Relaxed structures from a DFT study of the aqueous cleavage of the Si-C bond of SiF3-CH3 (a cluster model of a low-k organosilicate) by OH⁻ with N(CH3)4⁺; 3 further explicit waters, its parts already together

They can include metastable forms and fragments. Learned potentials proposed many of the starting structures.

The reactants' complex (5 C, 3 F, 22 H, 1 N, 4 O and 1 Si atoms, singlet), relaxed in B3LYP-D4 in a continuum of water:
36
pbc="F F F"
F 0.25 -3.832 0.655
Si 1.17 -2.617 0.163
F 2.638 -3.006 0.675
F 0.758 -1.36 1.055
C 1.138 -2.334 -1.629
O -2.136 -1.939 -0.323
C 1.757 1.552 -0.33
N 0.523 2.137 -0.95
C -0.593 1.137 -0.897
C 0.123 3.37 -0.195
C 0.806 2.494 -2.378
O -1.292 -3.217 3.312
O -0.779 0.812 2.894
O -2.354 -1.129 2.148
H 1.48 -3.241 -2.152
H 1.814 -1.503 -1.884
H 0.122 -2.085 -1.963
H -2.227 -2.901 -0.282
H 2.559 2.296 -0.385
H 2.032 0.65 -0.889
H 1.538 1.301 0.713
H -0.784 0.882 0.15
H -0.288 0.247 -1.457
H -1.483 1.587 -1.351
H -0.084 3.089 0.844
H 0.949 4.089 -0.241
H -0.775 3.788 -0.665
H 1.621 3.227 -2.399
H 1.097 1.582 -2.912
H -0.103 2.92 -2.817
H -1.724 -2.412 2.868
H -0.844 -3.681 2.589
H 0.026 0.654 2.381
H -1.411 0.069 2.604
H -2.248 -1.629 0.64
H -3.275 -0.996 2.409

The products' complex (5 C, 3 F, 22 H, 1 N, 4 O and 1 Si atoms, singlet), relaxed in B3LYP-D4 in a continuum of water:
36
pbc="F F F"
F 0.31 2.743 -0.213
Si 0.57 2.415 1.376
F 1.954 1.518 0.938
F -0.834 3.316 1.775
C -3.228 1.478 -0.108
O -0.105 1.021 2.011
C -0.962 -1.383 -0.512
N 0.112 -1.293 -1.554
C 0 -2.457 -2.49
C 1.457 -1.31 -0.891
C -0.048 -0.015 -2.322
O 3.367 -0.427 2.347
O 1.546 3.448 2.246
O 0.782 -1.485 2.696
H -3.977 0.793 -0.532
H -2.371 1.553 -0.791
H -3.676 2.473 0.031
H -2.884 1.093 0.862
H -0.837 -2.326 0.034
H -0.857 -0.532 0.169
H -1.936 -1.356 -1.013
H 0.127 -3.381 -1.913
H 0.786 -2.37 -3.249
H -0.99 -2.433 -2.96
H 1.535 -0.438 -0.235
H 1.546 -2.236 -0.31
H 2.227 -1.273 -1.67
H 0.743 0.036 -3.079
H 0.035 0.824 -1.623
H -1.035 -0.018 -2.8
H 3.014 0.335 1.849
H -1.005 1.145 2.347
H 1.062 4.168 2.676
H 0.58 -2.082 1.96
H 0.441 -0.604 2.407
H 2.551 -0.939 2.539

An intermediate (5 C, 3 F, 22 H, 1 N, 4 O and 1 Si atoms, singlet), relaxed in B3LYP-D4 in a continuum of water:
36
pbc="F F F"
F -0.139 2.113 -2.022
Si -1.748 1.883 -1.375
F -3.393 1.59 -0.913
F -2.306 2.807 -2.627
C -1.355 2.727 0.244
O 2.369 1.997 -1.018
C 0.735 -1.88 2.853
N 0.123 -1.332 1.599
C -1.306 -0.961 1.863
C 0.883 -0.117 1.161
C 0.179 -2.371 0.519
O 0.34 -1.184 -3.012
O -1.53 0.233 -1.648
O 2.858 -0.633 -1.922
H -1.931 3.666 0.309
H -1.677 2.099 1.089
H -0.291 2.967 0.37
H 2.872 2.674 -1.494
H 1.777 -2.15 2.641
H 0.166 -2.764 3.162
H 0.692 -1.106 3.628
H -1.737 -0.561 0.939
H -1.327 -0.201 2.653
H -1.846 -1.861 2.181
H 0.813 0.642 1.948
H 1.927 -0.402 0.99
H 0.436 0.253 0.234
H 1.23 -2.622 0.333
H -0.374 -3.255 0.857
H -0.278 -1.955 -0.386
H -0.333 -0.636 -2.537
H 1.449 2.084 -1.353
H -2.308 -0.3 -1.43
H 1.978 -0.842 -2.311
H 2.757 0.287 -1.595
H 0.298 -0.889 -3.933
